Relaxed crystal structures

Nb5Se2 (I4/mmm), relaxed in optB86b-vdW:
{"group": "I4/mmm", "cell": {"a": 3.355, "c": 23.32}, "sites": [["Nb", "2a", 0, 0, 0], ["Nb", "4e", 0, 0, 0.14], ["Nb", "4e", 0, 0, 0.4313], ["Se", "4e", 0, 0, 0.3082]]}

TiSe3 (P21/m), relaxed in optB86b-vdW:
{"group": "P2_1/m", "cell": {"a": 5.29, "b": 3.521, "c": 9.21, "beta": 96.59}, "sites": [["Ti", "2e", 0.2182, 0.25, 0.3399], ["Se", "2e", 0.0429, 0.25, 0.8246], ["Se", "2e", 0.5923, 0.25, 0.8293], ["Se", "2e", 0.739, 0.25, 0.449]]}

Cs3Au (C2/m), relaxed in optB86b-vdW:
{"group": "C2/m", "cell": {"a": 8.941, "b": 15.35, "c": 8.838, "beta": 110.6}, "sites": [["Cs", "4i", 0.2429, 0, 0.2397], ["Cs", "8j", 0.245, 0.1707, 0.759], ["Au", "4g", 0, 0.1669, 0]]}

Cs3Au (Cmcm), relaxed in optB86b-vdW:
{"group": "Cmcm", "cell": {"a": 5.098, "b": 16.483, "c": 11.49}, "sites": [["Au", "4c", 0, 0.2401, 0.25], ["Cs", "4c", 0, 0.5804, 0.25], ["Cs", "8f", 0, 0.1548, 0.5678]]}
